Relaxed point defects in MoNb2B6 (P6/mmm)

Each is one defect in a periodic cell, named by the atoms that it adds and removes. Nearby atoms may have rearranged, and its site needn't be the most stable one. Unless it was free, the lattice is the bulk crystal's, which may come from another functional.

One interstitial H atom (B24HMo4Nb8), relaxed in r2SCAN with the lattice free:
37
Lattice="-5.3124 -9.2134 -0.0004 -0.0064 9.217 -3.36 0.0151 -18.4355 -0.0049" pbc="T T T"
H -3.495 -12.362 -3.112
B -3.539 -3.077 -1.757
B -4.418 -19.96 -1.704
B -3.537 -18.432 -1.702
B -4.42 -16.907 -1.693
B -3.523 -15.36 -1.69
B -1.76 -15.359 -1.695
B -4.425 -13.84 -1.669
B -0.873 -13.834 -1.692
B -1.749 -12.299 -1.676
B -4.438 -10.725 -1.662
B -0.864 -10.741 -1.698
B -3.545 -9.209 -1.684
B -1.753 -9.215 -1.69
B -4.428 -7.685 -1.696
B -0.868 -7.692 -1.692
B -3.531 -6.141 -1.7
B -1.769 -6.144 -1.701
B -4.416 -4.608 -1.693
B -0.889 -4.618 -1.699
B -1.779 -3.083 -1.694
B -0.881 -1.524 -1.685
B -1.763 0.002 -1.698
B -0.876 1.526 -1.692
B -3.533 -12.294 -1.634
Nb -2.653 -19.937 -0.015
Nb -2.61 -16.905 -0.013
Nb -5.296 -15.379 -0.015
Nb 0.005 -15.359 -0.012
Mo -2.7 -13.813 -0.026
Nb -0.016 -12.295 -0.013
Nb -2.611 -10.755 -0.018
Mo -5.296 -9.238 -0.011
Mo -0.018 -9.196 -0.013
Nb -2.668 -7.676 -0.01
Mo -2.547 -4.681 -0.031
Nb -0.014 -3.065 -0.013
